Relaxed structures from a DFT study of S substituting for Ti at the metastable form of the coincidence interface of C54 TiSi2(001) with N-terminated TiN(111)

They can include metastable forms and reference structures, such as a clean host or a free molecule. Learned potentials proposed many of the starting structures, and made any amorphous part.

A periodic cell (N76SSi80Ti96), relaxed in r2SCAN with the first 59 atoms held:
253
Lattice="11.873 4.1324 0 2.3153 12.3972 0 0.2345 0.0124 21.0248" pbc="T T T"
Ti 6.356 7.856 17.347
Ti 3.435 8.077 17.347
Ti 5.11 10.427 17.323
Ti 6.681 12.847 17.29
Ti 1.513 0.639 17.364
Ti 5.979 2.877 17.383
Ti 3.102 3.053 17.412
Ti 10.534 5.026 17.408
Ti 7.616 5.262 17.356
Ti 4.733 5.464 17.391
Ti 12.098 7.407 17.391
Ti 9.21 7.651 17.359
Ti 10.799 10.035 17.421
Ti 7.928 10.238 17.39
Ti 2.23 10.663 17.45
Ti 9.538 12.677 17.424
Ti 11.206 15.053 17.409
Ti 1.791 5.681 17.458
Ti 12.423 12.433 17.457
N 4.486 2.087 18.432
N 7.726 6.929 18.438
N 1.609 2.26 18.488
N 6.113 4.529 18.548
N 10.602 6.675 18.456
N 1.984 7.333 18.47
N 6.452 9.472 18.51
N 5.291 12.108 18.544
N 3.703 9.65 18.623
N 10.833 11.763 18.592
N 7.948 11.984 18.611
N 9.711 14.342 18.601
N 14.264 16.41 18.648
N 9.004 4.4 18.669
N 12.093 9.033 18.698
N 9.258 9.31 18.657
N 12.606 14.183 18.709
N 4.814 7.095 19.03
N 3.217 4.712 19.062
Si 6.618 12.36 19.894
Si 4.128 8.533 19.989
Ti 9.077 11.016 20.009
Ti 4.155 11.219 19.973
Si 8.97 5.514 20.142
Si 1.839 1.852 20.22
Ti 4.311 2.91 20.194
Si 4.253 5.746 20.193
Ti 6.744 7.011 20.166
Ti 11.431 7.12 20.215
Si 9.136 8.355 20.225
Si 6.536 9.832 20.239
Si 9.004 14.188 20.235
Ti 11.276 15.274 20.156
Si 6.627 4.293 20.251
Si 11.645 4.557 20.297
Si 11.561 9.672 20.328
Si 11.361 12.067 20.288
Si 13.204 13.62 20.29
Si 1.997 4.238 20.426
Ti 1.834 7.019 20.368
Ti 2.791 9.051 1.205
Ti 7.583 9.053 1.249
Si 7.551 11.789 1.213
Ti 5.242 13.233 1.184
Ti 9.935 13.179 1.239
Ti 9.981 4.934 1.292
Ti 5.226 4.98 1.285
Si 5.192 7.706 1.292
Si 5.208 10.559 1.276
Si 2.768 11.764 1.289
Si 12.341 14.658 1.343
Si 5.266 2.218 1.367
Si 0.549 2.254 1.424
Si 7.559 3.528 1.352
Si 2.886 3.571 1.403
Si 2.913 6.324 1.373
Si 7.682 6.356 1.363
Si 9.948 7.637 1.405
Si 9.974 10.416 1.351
Ti 12.395 9.073 1.457
Si 12.277 11.753 1.503
Si 2.897 2.158 3.447
Si 5.235 3.555 3.417
Si 5.27 6.369 3.425
Ti 5.218 9.094 3.395
Si 2.879 10.461 3.442
Si 7.629 10.48 3.386
Si 5.154 11.828 3.379
Ti 7.585 13.184 3.42
Si 10.02 14.578 3.434
Ti 0.489 0.785 3.461
Si 9.97 3.541 3.495
Ti 7.634 4.931 3.477
Ti 2.856 4.956 3.496
Si 10.039 6.318 3.503
Si 2.803 7.709 3.454
Si 7.607 7.678 3.458
Si 12.32 7.655 3.537
Ti 9.994 9.061 3.508
Si 9.921 11.8 3.456
Ti 12.334 13.225 3.497
Si 12.377 10.477 3.554
Ti 6.441 2.854 5.522
Si 4.135 4.235 5.535
Si 6.446 8.411 5.522
Si 3.985 9.706 5.546
Ti 6.389 11.166 5.524
Si 4.068 12.537 5.546
Si 4.059 1.473 5.567
Ti 1.71 2.885 5.606
Si 8.884 4.229 5.608
Si 1.597 5.598 5.627
Si 6.368 5.605 5.55
Ti 4.046 7.026 5.586
Ti 8.81 6.987 5.648
Si 1.707 8.407 5.648
Si 8.741 9.81 5.553
Ti 11.128 11.143 5.648
Si 8.804 12.582 5.632
Ti 13.538 15.251 5.65
Si 11.208 5.591 5.673
Si 11.17 8.399 5.694
Si 11.088 13.834 5.653
Si 3.597 5.506 7.518
Si 1.788 1.47 7.63
Si 6.78 4.21 7.557
Si 8.495 8.499 7.636
Si 6.373 9.744 7.586
Ti 4.096 11.091 7.647
Ti 4.059 2.913 7.703
Ti 6.405 7 7.677
Si 11.369 4.229 7.826
Si 8.878 5.518 7.84
Ti 1.619 6.958 7.771
Ti 11.178 7.008 7.824
Si 11.312 9.75 7.801
Ti 8.701 11.111 7.774
Si 11.087 12.525 7.818
Si 6.441 12.557 7.771
Si 13.402 13.821 7.844
Si 8.697 13.943 7.814
Ti 11.169 15.244 7.806
Si 1.6 4.186 7.911
Si 4.14 8.332 7.863
S 5.237 5.034 8.87
Si 8.086 6.974 9.537
Si 9.649 9.307 9.474
Si 3.205 9.739 9.534
Si 5.833 10.974 9.697
Si 5.671 8.004 9.912
Ti 3.739 12.814 9.859
Ti 10.415 5.035 10.041
Si 9.427 11.868 10.02
Ti 12.433 12.529 10.025
Ti 6.027 2.979 10.114
Si 3.143 3.107 10.136
Si 1.785 5.758 10.154
Si 12.054 7.418 10.17
Si 11.197 15.081 10.292
N 6.228 9.505 10.782
N 1.634 2.405 10.93
N 3.076 4.71 11.03
N 4.438 2.264 11.136
N 12.319 8.998 11.069
N 10.855 11.761 11.099
N 5.216 12.066 11.067
N 11.846 4.122 11.159
N 9.008 4.227 11.242
N 10.736 6.711 11.209
N 7.784 6.925 11.224
N 4.893 7.171 11.216
N 1.875 7.255 11.164
N 9.395 9.287 11.201
N 3.473 9.695 11.24
N 8.165 11.936 11.231
N 12.446 14.136 11.229
N 9.738 14.392 11.169
N 6.146 4.482 11.34
Ti 3.068 1.367 12.344
Ti 6.243 6.147 12.348
Ti 3.351 6.458 12.326
Ti 7.867 8.603 12.341
Ti 6.604 11.21 12.319
Ti 8.162 13.608 12.34
Ti 9.158 5.973 12.387
Ti 10.713 8.351 12.421
Ti 4.914 8.833 12.398
Ti 2.02 8.98 12.388
Ti 12.236 10.757 12.423
Ti 3.654 11.406 12.352
Ti 12.769 15.741 12.447
Ti 7.533 3.635 12.496
Ti 4.606 3.868 12.465
Ti 1.73 4.027 12.526
Ti 12.027 5.722 12.48
Ti 9.474 10.956 12.464
Ti 10.98 13.38 12.493
N 1.529 0.664 13.63
N 3.111 3.057 13.643
N 4.722 5.501 13.633
N 1.837 5.687 13.639
N 9.216 7.648 13.627
N 6.342 7.872 13.598
N 3.435 8.061 13.623
N 7.935 10.24 13.611
N 5.075 10.468 13.598
N 6.693 12.856 13.608
N 5.988 2.864 13.654
N 10.523 5.03 13.662
N 7.635 5.274 13.666
N 12.108 7.424 13.671
N 10.826 10.015 13.693
N 2.206 10.647 13.665
N 12.417 12.399 13.667
N 9.548 12.646 13.686
N 11.21 15.03 13.713
Ti 4.846 7.114 14.85
Ti 8.062 11.911 14.833
Ti 5.172 12.104 14.825
Ti 4.479 2.161 14.879
Ti 1.623 2.351 14.893
Ti 9.019 4.304 14.903
Ti 6.11 4.531 14.929
Ti 3.236 4.745 14.907
Ti 10.628 6.703 14.898
Ti 7.711 6.915 14.858
Ti 1.956 7.3 14.928
Ti 12.214 9.087 14.918
Ti 9.326 9.319 14.877
Ti 6.456 9.518 14.874
Ti 3.575 9.723 14.875
Ti 12.57 14.064 14.925
Ti 9.687 14.311 14.93
Ti 14.194 16.458 14.931
Ti 10.958 11.684 14.967
N 2.993 1.407 16.104
N 7.509 3.581 16.146
N 12.004 5.739 16.136
N 9.125 5.973 16.14
N 6.209 6.186 16.136
N 10.716 8.384 16.148
N 7.823 8.579 16.106
N 4.96 8.77 16.091
N 6.575 11.177 16.071
N 3.708 11.374 16.14
N 8.181 13.595 16.108
N 4.598 3.811 16.153
N 1.733 4.019 16.161
N 3.336 6.391 16.168
N 2.071 8.994 16.163
N 12.327 10.75 16.199
N 9.423 10.987 16.17
N 11.06 13.373 16.18
N 12.713 15.736 16.176

A periodic cell (N76SSi80Ti96), relaxed in r2SCAN with the first 59 atoms held:
253
Lattice="11.873 4.1324 0 2.3153 12.3972 0 0.2345 0.0124 21.0248" pbc="T T T"
Ti 6.356 7.856 17.347
Ti 3.435 8.077 17.347
Ti 5.11 10.427 17.323
Ti 6.681 12.847 17.29
Ti 1.513 0.639 17.364
Ti 5.979 2.877 17.383
Ti 3.102 3.053 17.412
Ti 10.534 5.026 17.408
Ti 7.616 5.262 17.356
Ti 4.733 5.464 17.391
Ti 12.098 7.407 17.391
Ti 9.21 7.651 17.359
Ti 10.799 10.035 17.421
Ti 7.928 10.238 17.39
Ti 2.23 10.663 17.45
Ti 9.538 12.677 17.424
Ti 11.206 15.053 17.409
Ti 1.791 5.681 17.458
Ti 12.423 12.433 17.457
N 4.486 2.087 18.432
N 7.726 6.929 18.438
N 1.609 2.26 18.488
N 6.113 4.529 18.548
N 10.602 6.675 18.456
N 1.984 7.333 18.47
N 6.452 9.472 18.51
N 5.291 12.108 18.544
N 3.703 9.65 18.623
N 10.833 11.763 18.592
N 7.948 11.984 18.611
N 9.711 14.342 18.601
N 14.264 16.41 18.648
N 9.004 4.4 18.669
N 12.093 9.033 18.698
N 9.258 9.31 18.657
N 12.606 14.183 18.709
N 4.814 7.095 19.03
N 3.217 4.712 19.062
Si 6.618 12.36 19.894
Si 4.128 8.533 19.989
Ti 9.077 11.016 20.009
Ti 4.155 11.219 19.973
Si 8.97 5.514 20.142
Si 1.839 1.852 20.22
Ti 4.311 2.91 20.194
Si 4.253 5.746 20.193
Ti 6.744 7.011 20.166
Ti 11.431 7.12 20.215
Si 9.136 8.355 20.225
Si 6.536 9.832 20.239
Si 9.004 14.188 20.235
Ti 11.276 15.274 20.156
Si 6.627 4.293 20.251
Si 11.645 4.557 20.297
Si 11.561 9.672 20.328
Si 11.361 12.067 20.288
Si 13.204 13.62 20.29
Si 1.997 4.238 20.426
Ti 1.834 7.019 20.368
Ti 2.793 9.05 1.201
Ti 7.585 9.055 1.244
Si 7.556 11.795 1.214
Ti 5.247 13.239 1.182
Ti 9.937 13.186 1.246
Ti 9.982 4.938 1.29
Ti 5.23 4.979 1.296
Si 5.196 7.698 1.298
Si 9.974 10.424 1.348
Si 5.211 10.562 1.268
Si 2.769 11.763 1.275
Si 12.338 14.661 1.347
Si 5.274 2.236 1.386
Si 0.552 2.265 1.418
Si 7.556 3.532 1.363
Si 2.888 3.573 1.407
Si 2.918 6.324 1.372
Si 7.682 6.357 1.367
Si 9.95 7.643 1.397
Ti 12.398 9.078 1.461
Si 12.279 11.749 1.512
Ti 0.495 0.782 3.432
Si 5.292 6.373 3.446
Si 2.812 7.708 3.448
Ti 5.23 9.102 3.386
Si 2.895 10.459 3.415
Si 7.641 10.473 3.38
Si 5.168 11.838 3.367
Ti 7.584 13.184 3.429
Si 2.91 2.167 3.459
Si 5.226 3.557 3.464
Si 9.954 3.559 3.493
Ti 7.628 4.939 3.493
Ti 2.867 4.96 3.501
Si 10.024 6.326 3.488
Si 7.604 7.68 3.457
Si 12.334 7.657 3.537
Ti 10.006 9.062 3.498
Si 9.934 11.802 3.454
Ti 12.338 13.233 3.502
Si 9.999 14.588 3.459
Si 12.403 10.473 3.573
Si 6.448 8.423 5.528
Si 3.999 9.725 5.528
Si 8.747 9.781 5.542
Ti 6.406 11.168 5.496
Si 4.037 12.505 5.512
Si 4.101 1.494 5.579
Ti 1.713 2.886 5.614
Ti 6.449 2.883 5.601
Si 8.841 4.234 5.625
Si 4.112 4.284 5.586
Si 6.372 5.585 5.618
Si 11.236 5.657 5.599
Ti 4.048 7.033 5.583
Ti 8.803 6.991 5.645
Si 1.71 8.398 5.648
Ti 11.135 11.136 5.645
Si 8.824 12.579 5.62
Ti 13.538 15.226 5.582
Si 1.653 5.581 5.667
Si 11.18 8.408 5.691
Si 11.092 13.836 5.663
Si 2.206 1.377 7.51
Si 10.95 4.259 7.567
Si 6.394 9.768 7.578
Ti 4.119 2.946 7.734
Si 3.933 5.59 7.652
Ti 6.365 7.031 7.68
Si 8.507 8.477 7.659
Ti 4.068 11.122 7.664
Ti 8.772 11.09 7.728
Si 8.751 5.526 7.835
Ti 1.69 6.969 7.781
Ti 11.184 6.987 7.803
Si 4.152 8.404 7.756
Si 11.361 9.735 7.796
Si 11.145 12.507 7.804
Si 8.704 13.864 7.828
Ti 11.104 15.243 7.812
Si 1.672 4.193 7.884
Si 6.491 4.301 7.858
Si 6.499 12.387 7.859
Si 13.409 13.883 7.852
S 0.754 0.629 8.932
Si 8.023 6.947 9.546
Si 9.674 9.317 9.461
Si 3.219 9.632 9.517
Si 5.636 8.102 9.809
Si 5.594 11.015 9.794
Ti 4.974 5.455 9.906
Si 9.41 11.871 10.002
Ti 12.434 12.523 10.034
Ti 6.036 2.837 10.054
Si 3.173 3.079 10.105
Ti 10.455 5.007 10.085
Si 1.786 5.803 10.107
Si 12.114 7.462 10.203
Si 11.18 15.072 10.297
N 6.194 9.535 10.746
N 3.169 4.773 10.911
N 1.667 2.521 11.041
N 4.429 2.222 11.144
N 4.898 7.135 11.11
N 12.351 9.046 11.064
N 10.85 11.768 11.085
N 9.005 4.229 11.232
N 6.114 4.496 11.184
N 10.763 6.708 11.179
N 7.793 6.926 11.237
N 1.881 7.268 11.183
N 9.41 9.281 11.188
N 3.46 9.695 11.236
N 8.164 11.925 11.227
N 5.219 12.049 11.168
N 12.435 14.134 11.234
N 9.747 14.367 11.209
N 11.777 4.101 11.334
Ti 3.032 1.325 12.297
Ti 7.887 8.599 12.339
Ti 6.639 11.187 12.329
Ti 3.631 11.417 12.295
Ti 9.165 5.973 12.381
Ti 6.26 6.163 12.384
Ti 3.323 6.456 12.369
Ti 10.721 8.34 12.415
Ti 4.919 8.8 12.381
Ti 2.008 8.988 12.394
Ti 12.241 10.756 12.422
Ti 8.159 13.592 12.356
Ti 7.471 3.657 12.451
Ti 4.608 3.837 12.479
Ti 1.762 4.048 12.515
Ti 12.039 5.713 12.457
Ti 9.488 10.953 12.454
Ti 10.976 13.367 12.502
Ti 12.701 15.709 12.502
N 1.525 0.656 13.619
N 5.982 2.864 13.649
N 3.111 3.053 13.639
N 4.721 5.495 13.634
N 9.224 7.65 13.627
N 6.342 7.864 13.59
N 3.434 8.067 13.629
N 7.948 10.227 13.619
N 5.068 10.446 13.582
N 6.685 12.849 13.595
N 10.515 5.037 13.671
N 7.637 5.269 13.669
N 1.839 5.705 13.658
N 12.128 7.433 13.656
N 10.831 10.013 13.693
N 2.203 10.653 13.664
N 12.414 12.402 13.673
N 9.542 12.641 13.691
N 11.178 15.036 13.718
Ti 7.711 6.919 14.846
Ti 8.06 11.902 14.835
Ti 5.175 12.099 14.811
Ti 4.475 2.161 14.869
Ti 1.627 2.36 14.885
Ti 9.006 4.31 14.915
Ti 6.1 4.531 14.928
Ti 3.241 4.753 14.918
Ti 10.632 6.709 14.909
Ti 4.845 7.112 14.854
Ti 1.954 7.311 14.925
Ti 12.223 9.091 14.915
Ti 9.329 9.323 14.876
Ti 6.45 9.504 14.87
Ti 3.569 9.724 14.876
Ti 12.572 14.061 14.942
Ti 9.688 14.322 14.919
Ti 14.194 16.463 14.923
Ti 10.953 11.692 14.971
N 2.992 1.402 16.098
N 7.502 3.581 16.149
N 12.008 5.741 16.134
N 9.124 5.978 16.136
N 6.209 6.186 16.134
N 10.721 8.388 16.146
N 7.825 8.578 16.105
N 4.959 8.769 16.091
N 6.572 11.172 16.067
N 3.708 11.373 16.138
N 8.178 13.593 16.106
N 4.597 3.809 16.153
N 1.735 4.021 16.161
N 3.336 6.394 16.171
N 2.069 8.996 16.171
N 12.327 10.754 16.199
N 9.423 10.986 16.172
N 11.052 13.376 16.184
N 12.709 15.741 16.174

A periodic cell (N76SSi80Ti96), relaxed in r2SCAN with the first 59 atoms held:
253
Lattice="11.873 4.1324 0 2.3153 12.3972 0 0.2345 0.0124 21.0248" pbc="T T T"
Ti 6.356 7.856 17.347
Ti 3.435 8.077 17.347
Ti 5.11 10.427 17.323
Ti 6.681 12.847 17.29
Ti 1.513 0.639 17.364
Ti 5.979 2.877 17.383
Ti 3.102 3.053 17.412
Ti 10.534 5.026 17.408
Ti 7.616 5.262 17.356
Ti 4.733 5.464 17.391
Ti 12.098 7.407 17.391
Ti 9.21 7.651 17.359
Ti 10.799 10.035 17.421
Ti 7.928 10.238 17.39
Ti 2.23 10.663 17.45
Ti 9.538 12.677 17.424
Ti 11.206 15.053 17.409
Ti 1.791 5.681 17.458
Ti 12.423 12.433 17.457
N 4.486 2.087 18.432
N 7.726 6.929 18.438
N 1.609 2.26 18.488
N 6.113 4.529 18.548
N 10.602 6.675 18.456
N 1.984 7.333 18.47
N 6.452 9.472 18.51
N 5.291 12.108 18.544
N 3.703 9.65 18.623
N 10.833 11.763 18.592
N 7.948 11.984 18.611
N 9.711 14.342 18.601
N 14.264 16.41 18.648
N 9.004 4.4 18.669
N 12.093 9.033 18.698
N 9.258 9.31 18.657
N 12.606 14.183 18.709
N 4.814 7.095 19.03
N 3.217 4.712 19.062
Si 6.618 12.36 19.894
Si 4.128 8.533 19.989
Ti 9.077 11.016 20.009
Ti 4.155 11.219 19.973
Si 8.97 5.514 20.142
Si 1.839 1.852 20.22
Ti 4.311 2.91 20.194
Si 4.253 5.746 20.193
Ti 6.744 7.011 20.166
Ti 11.431 7.12 20.215
Si 9.136 8.355 20.225
Si 6.536 9.832 20.239
Si 9.004 14.188 20.235
Ti 11.276 15.274 20.156
Si 6.627 4.293 20.251
Si 11.645 4.557 20.297
Si 11.561 9.672 20.328
Si 11.361 12.067 20.288
Si 13.204 13.62 20.29
Si 1.997 4.238 20.426
Ti 1.834 7.019 20.368
Ti 2.8 9.069 1.206
Ti 7.591 9.066 1.243
Si 7.561 11.806 1.195
Ti 9.949 13.201 1.237
Ti 5.252 13.253 1.175
Ti 5.238 5.001 1.294
Ti 9.991 4.956 1.29
Si 5.2 7.712 1.311
Si 9.979 10.435 1.336
Si 5.215 10.573 1.274
Si 2.774 11.782 1.291
Si 12.352 14.681 1.344
Si 0.555 2.272 1.423
Si 5.276 2.26 1.367
Si 2.898 3.599 1.399
Si 7.57 3.554 1.355
Si 2.926 6.343 1.375
Si 7.689 6.375 1.366
Si 9.953 7.656 1.402
Ti 12.405 9.094 1.455
Si 12.287 11.765 1.51
Si 2.887 2.191 3.426
Si 5.215 3.585 3.44
Ti 5.234 9.124 3.405
Si 2.887 10.484 3.438
Si 7.658 10.497 3.359
Si 9.95 11.822 3.436
Si 5.153 11.861 3.366
Ti 7.592 13.206 3.385
Si 10.013 14.601 3.435
Ti 0.494 0.813 3.465
Si 9.968 3.582 3.494
Ti 2.869 4.978 3.503
Ti 7.629 4.957 3.484
Si 10.035 6.346 3.499
Si 5.301 6.39 3.462
Si 2.822 7.726 3.455
Si 7.609 7.696 3.465
Si 12.324 7.684 3.531
Ti 10.005 9.09 3.497
Ti 12.349 13.248 3.494
Si 12.413 10.488 3.566
Si 4.113 1.577 5.501
Ti 6.454 2.93 5.535
Si 6.47 8.447 5.544
Ti 6.418 11.189 5.463
Ti 1.71 2.928 5.585
Si 4.11 4.315 5.602
Si 8.871 4.289 5.603
Si 6.404 5.581 5.642
Ti 4.061 7.061 5.603
Si 1.738 8.435 5.649
Si 3.997 9.756 5.551
Si 8.766 9.829 5.553
Ti 11.156 11.182 5.625
Si 4.067 12.585 5.552
Si 8.788 12.588 5.557
Si 11.141 13.891 5.626
Ti 13.545 15.292 5.631
Si 1.663 5.618 5.671
Si 11.194 5.637 5.673
Ti 8.819 7.023 5.658
Si 11.197 8.445 5.674
Si 6.134 12.619 7.464
Si 8.501 8.533 7.648
Si 6.425 9.863 7.613
Si 9.116 13.977 7.563
Si 1.722 1.575 7.655
Ti 4.079 2.896 7.718
Si 3.982 5.611 7.686
Ti 6.399 7.035 7.689
Ti 4.088 11.132 7.673
Ti 8.769 11.18 7.746
Si 11.373 4.27 7.825
Si 8.818 5.521 7.819
Ti 1.706 6.999 7.784
Ti 11.17 7.071 7.825
Si 4.206 8.414 7.788
Si 11.376 9.789 7.758
Si 11.149 12.528 7.823
Si 13.407 13.886 7.833
Ti 11.244 15.301 7.762
Si 6.499 4.242 7.854
Si 1.668 4.256 7.891
S 7.557 13.348 8.938
Si 9.752 9.214 9.449
Si 8.042 6.946 9.544
Si 3.161 9.61 9.517
Si 5.656 8.009 9.827
Si 5.52 10.846 9.785
Ti 1.368 0.477 9.885
Ti 10.367 5.028 10.03
Ti 5.049 5.329 9.973
Ti 12.466 12.523 10.049
Si 3.219 3.065 10.137
Si 1.789 5.755 10.113
Si 9.502 11.711 10.078
Si 12.068 7.429 10.161
Si 11.043 15.057 10.276
N 6.165 9.473 10.761
N 1.644 2.418 10.93
N 3.179 4.743 10.929
N 4.893 7.077 11.107
N 12.361 9 11.068
N 10.905 11.717 11.148
N 5.181 12.048 11.068
N 11.812 4.112 11.152
N 8.964 4.217 11.21
N 10.741 6.706 11.197
N 7.785 6.934 11.239
N 1.892 7.234 11.179
N 9.417 9.287 11.182
N 3.467 9.671 11.235
N 12.42 14.13 11.213
N 9.748 14.351 11.248
N 4.341 2.248 11.277
N 6.103 4.532 11.3
N 8.204 11.874 11.256
Ti 8.157 13.646 12.208
Ti 7.896 8.603 12.339
Ti 6.615 11.208 12.319
Ti 2.991 1.316 12.369
Ti 7.459 3.645 12.431
Ti 9.153 5.965 12.385
Ti 6.279 6.201 12.428
Ti 3.326 6.435 12.373
Ti 10.721 8.34 12.417
Ti 4.907 8.778 12.386
Ti 2.014 8.979 12.399
Ti 12.267 10.733 12.438
Ti 3.616 11.367 12.355
Ti 12.731 15.724 12.42
Ti 4.625 3.819 12.48
Ti 1.758 4.019 12.519
Ti 12.015 5.715 12.478
Ti 9.489 10.938 12.513
Ti 11.015 13.349 12.514
N 1.504 0.649 13.643
N 5.987 2.844 13.636
N 4.717 5.487 13.65
N 9.222 7.646 13.627
N 6.337 7.872 13.603
N 3.43 8.055 13.636
N 7.935 10.234 13.619
N 5.067 10.445 13.578
N 6.705 12.854 13.575
N 3.101 3.052 13.665
N 10.509 5.021 13.658
N 7.636 5.255 13.665
N 1.845 5.672 13.661
N 12.122 7.419 13.66
N 10.842 10.002 13.707
N 2.187 10.641 13.663
N 12.427 12.388 13.684
N 9.542 12.652 13.673
N 11.199 15.026 13.698
Ti 7.709 6.911 14.849
Ti 8.061 11.906 14.835
Ti 5.173 12.1 14.82
Ti 4.477 2.144 14.855
Ti 1.615 2.349 14.91
Ti 9.006 4.301 14.898
Ti 6.103 4.527 14.928
Ti 3.231 4.747 14.941
Ti 10.622 6.699 14.899
Ti 4.836 7.109 14.875
Ti 1.954 7.301 14.922
Ti 12.22 9.078 14.918
Ti 9.329 9.313 14.89
Ti 6.449 9.5 14.858
Ti 3.576 9.72 14.873
Ti 12.579 14.062 14.935
Ti 9.677 14.315 14.904
Ti 14.197 16.457 14.913
Ti 10.958 11.683 14.976
N 2.992 1.398 16.102
N 7.506 3.578 16.143
N 12 5.735 16.136
N 9.124 5.972 16.137
N 6.21 6.183 16.138
N 10.718 8.38 16.148
N 7.821 8.579 16.108
N 4.959 8.771 16.094
N 6.572 11.169 16.067
N 3.703 11.37 16.139
N 8.181 13.591 16.105
N 4.598 3.803 16.153
N 1.732 4.014 16.166
N 3.334 6.39 16.177
N 2.071 8.993 16.167
N 12.328 10.746 16.204
N 9.422 10.984 16.172
N 11.056 13.376 16.177
N 12.708 15.738 16.171
